Relaxed structures from a DFT study of Rh(CH3C(O)CHC(CH2)O)(acac)2 adsorbed on Si-terminated MnP-type RhSi(011) (axes b < a < c)

They can include metastable forms and reference structures, such as a clean host or a free molecule. Learned potentials proposed many of the starting structures, and made any amorphous part.

A slab (C15H20O6Rh49Si48), relaxed in rev-vdW-DF2 with the first 48 atoms held:
138
Lattice="13.2151 0 0 -5.5688 11.9845 0 0 0 25" pbc="T T F"
Si 12.645 1.027 6
Si 5.431 1.414 6
Si 7.949 4.023 6
Si 0.735 4.41 6
Si 3.253 7.019 6
Si 9.255 7.406 6
Si -1.443 10.016 6
Si 4.559 10.403 6
Rh 10.353 0.718 6.726
Rh 1.421 2.201 6.726
Rh 5.657 3.714 6.726
Rh 9.94 5.197 6.726
Rh 0.961 6.71 6.726
Rh 5.244 8.194 6.726
Rh -3.735 9.707 6.726
Rh 0.548 11.19 6.726
Rh 3.475 0.243 6.992
Rh 7.711 1.756 6.992
Rh -1.221 3.239 6.992
Rh 3.015 4.752 6.992
Rh 7.298 6.235 6.992
Rh -1.681 7.748 6.992
Rh 2.602 9.231 6.992
Rh 6.838 10.744 6.992
Si 3.701 2.543 7.718
Si 9.702 2.93 7.718
Si -0.995 5.539 7.718
Si 5.006 5.926 7.718
Si 7.524 8.535 7.718
Si 0.31 8.922 7.718
Si 2.828 11.531 7.718
Si -4.386 11.918 7.718
Si 0.161 2.173 8.795
Si 6.162 2.559 8.795
Si 8.68 5.169 8.795
Si 1.466 5.556 8.795
Si 3.984 8.165 8.795
Si -3.23 8.552 8.795
Si -0.712 11.161 8.795
Si 5.289 11.548 8.795
Rh 6.848 0.35 9.521
Rh 11.084 1.863 9.521
Rh 2.152 3.346 9.521
Rh 6.388 4.859 9.521
Rh -2.544 6.343 9.521
Rh 1.692 7.856 9.521
Rh 5.975 9.339 9.521
Rh -3.004 10.852 9.521
Rh 4.23 1.39 9.717
Rh 8.439 2.922 9.731
Rh -0.467 4.386 9.72
Rh 3.742 5.924 9.709
Rh 8.053 7.384 9.724
Rh -0.96 8.919 9.704
Rh 3.356 10.386 9.719
Rh 7.563 11.911 9.725
Si 9.112 0.712 10.477
Si 1.947 1.073 10.481
Si 4.432 3.697 10.462
Si 10.45 4.089 10.482
Si -0.269 6.709 10.461
Si 5.754 7.069 10.475
Si 8.252 9.704 10.467
Si 1.053 10.074 10.459
Si 5.625 0.444 11.703
Si 11.693 0.772 11.67
Si 0.943 3.41 11.679
Si 7.004 3.758 11.684
Si 9.48 6.4 11.717
Si 2.27 6.805 11.719
Si 4.732 9.437 11.664
Si -2.426 9.809 11.684
Rh -1.395 3.146 12.203
Rh 3.01 4.583 12.165
Rh 7.136 6.135 12.246
Rh -1.674 7.561 12.174
Rh 2.415 9.136 12.188
Rh 6.848 10.544 12.248
Rh 3.301 0.201 12.252
Rh 7.708 1.551 12.265
Rh 0.698 1.137 12.445
Rh 0.32 5.6 12.416
Rh 8.841 8.594 12.424
Rh -0.183 10.139 12.435
Rh 4.979 2.62 12.492
Rh 9.238 4.147 12.488
Rh 4.535 7.153 12.492
Rh 4.14 11.605 12.473
Si 5.212 4.923 13.009
Si 6.552 8.32 13.029
Si 9.941 1.937 13.072
Si 0.444 7.963 13.241
Si -4.136 10.934 13.205
Si 1.845 11.256 13.167
Si 2.662 2.366 13.27
Si -1.944 5.332 13.252
O 2.312 2.739 14.946
H -0.157 3.306 14.873
H 4.429 10.42 14.938
O -3.759 10.588 14.851
H 5.79 1.364 14.972
C -1.73 5.353 15.212
H 3.107 5.551 15.208
C 0.442 4.128 15.275
H 6.854 10.909 15.343
C 1.793 3.9 15.402
C 1.827 11.121 15.366
C -0.273 5.368 15.492
Rh -0.056 8.427 15.542
H 8.03 0.009 15.557
H 11.019 4.423 15.567
H -2.245 6.238 15.597
O -2.121 8.484 15.626
C 2.495 9.855 15.647
O -0.427 10.406 15.695
C 0.429 11.335 15.658
O 0.365 6.433 15.808
O 1.931 8.73 15.76
C 3.982 9.896 15.807
C 5.508 0.751 15.852
H 4.392 8.881 15.865
H 4.417 0.765 15.961
C 2.777 4.846 15.997
C -4.417 10.308 15.952
H 0.119 0.176 16.192
C 7.542 11.08 16.191
H 3.66 4.292 16.345
H 5.988 1.21 16.731
C -2.703 8.657 16.741
H 4.252 10.468 16.711
H 2.339 5.45 16.8
C -3.921 9.394 16.863
H 7.054 10.799 17.133
H -1.522 7.186 17.789
H 8.763 9.311 17.811
C -2.081 8.108 18.002
H -1.367 8.847 18.402
H -2.836 7.923 18.778

A slab (C15H20O6Rh49Si48), relaxed in rev-vdW-DF2 with the first 48 atoms held:
138
Lattice="13.2151 0 0 -5.5688 11.9845 0 0 0 25" pbc="T T F"
Si 12.645 1.027 6
Si 5.431 1.414 6
Si 7.949 4.023 6
Si 0.735 4.41 6
Si 3.253 7.019 6
Si 9.255 7.406 6
Si -1.443 10.016 6
Si 4.559 10.403 6
Rh 10.353 0.718 6.726
Rh 1.421 2.201 6.726
Rh 5.657 3.714 6.726
Rh 9.94 5.197 6.726
Rh 0.961 6.71 6.726
Rh 5.244 8.194 6.726
Rh -3.735 9.707 6.726
Rh 0.548 11.19 6.726
Rh 3.475 0.243 6.992
Rh 7.711 1.756 6.992
Rh -1.221 3.239 6.992
Rh 3.015 4.752 6.992
Rh 7.298 6.235 6.992
Rh -1.681 7.748 6.992
Rh 2.602 9.231 6.992
Rh 6.838 10.744 6.992
Si 3.701 2.543 7.718
Si 9.702 2.93 7.718
Si -0.995 5.539 7.718
Si 5.006 5.926 7.718
Si 7.524 8.535 7.718
Si 0.31 8.922 7.718
Si 2.828 11.531 7.718
Si -4.386 11.918 7.718
Si 0.161 2.173 8.795
Si 6.162 2.559 8.795
Si 8.68 5.169 8.795
Si 1.466 5.556 8.795
Si 3.984 8.165 8.795
Si -3.23 8.552 8.795
Si -0.712 11.161 8.795
Si 5.289 11.548 8.795
Rh 6.848 0.35 9.521
Rh 11.084 1.863 9.521
Rh 2.152 3.346 9.521
Rh 6.388 4.859 9.521
Rh -2.544 6.343 9.521
Rh 1.692 7.856 9.521
Rh 5.975 9.339 9.521
Rh -3.004 10.852 9.521
Rh 4.233 1.396 9.733
Rh 8.438 2.924 9.735
Rh -0.468 4.384 9.706
Rh 3.743 5.918 9.729
Rh 8.052 7.38 9.722
Rh -0.953 8.923 9.709
Rh 3.36 10.384 9.726
Rh 7.562 11.921 9.718
Si -0.269 6.704 10.441
Si 8.237 9.703 10.45
Si 9.109 0.72 10.484
Si 1.958 1.081 10.457
Si 4.423 3.702 10.505
Si 10.449 4.08 10.487
Si 5.751 7.079 10.484
Si 1.07 10.069 10.47
Si 0.943 3.429 11.649
Si 5.599 0.484 11.694
Si 11.625 0.792 11.656
Si 6.985 3.752 11.696
Si 9.46 6.384 11.703
Si 2.294 6.792 11.707
Si 4.773 9.398 11.72
Si -2.386 9.796 11.662
Rh -1.38 3.184 12.187
Rh 2.996 4.576 12.242
Rh 7.129 6.127 12.202
Rh -1.693 7.557 12.151
Rh 6.836 10.542 12.218
Rh 3.276 0.18 12.28
Rh 7.713 1.556 12.28
Rh 2.431 9.141 12.256
Rh 0.662 1.134 12.379
Rh 0.29 5.609 12.412
Rh 8.849 8.597 12.401
Rh 4.131 11.582 12.439
Rh 4.953 2.631 12.542
Rh 9.235 4.113 12.489
Rh 4.55 7.151 12.508
Rh -0.17 10.154 12.461
Si -4.187 10.916 13.034
Si 5.226 4.936 13.068
Si 0.477 7.921 13.122
Si 1.84 11.314 13.053
Si 6.618 8.286 13.24
Si 9.972 1.91 13.261
Si 2.588 2.347 13.289
Si -1.991 5.344 13.254
H -0.21 1.569 14.285
H -0.876 10.399 14.786
O 6.922 8.273 14.943
O 2.09 2.591 14.97
H 8.19 3.703 14.974
H 2.806 6.946 15.044
H 10.965 0.545 15.129
C 10.563 1.569 15.124
C -0.294 2.361 15.054
H 2.443 5.222 15.323
C 0.384 7.914 15.345
C 11.564 2.604 15.467
H 1.189 8.637 15.506
C 0.918 2.767 15.585
Rh -2.026 5.711 15.572
C 0.767 6.547 15.582
O -1.991 7.724 15.649
C -0.946 8.43 15.608
O -0.037 5.573 15.72
C 2.233 6.242 15.666
O 9.151 6.178 15.671
H 4.428 8.352 15.706
H 9.668 1.642 15.755
C -1.114 9.906 15.759
C 8.08 5.572 15.944
C 6.379 7.511 15.893
O 11.098 3.681 15.987
C 8.034 4.08 16.007
H -2.15 10.15 16.02
C 6.857 6.285 16.275
H 7.068 3.703 16.363
C 5.154 8.115 16.503
H -0.413 10.319 16.5
H 8.868 3.691 16.606
H 2.569 6.354 16.712
C 1.054 3.213 17.007
H 6.204 5.731 16.953
H 5.431 9.074 16.97
H 1.788 4.019 17.116
H 4.692 7.466 17.257
H 0.088 3.526 17.418
H 1.425 2.35 17.586
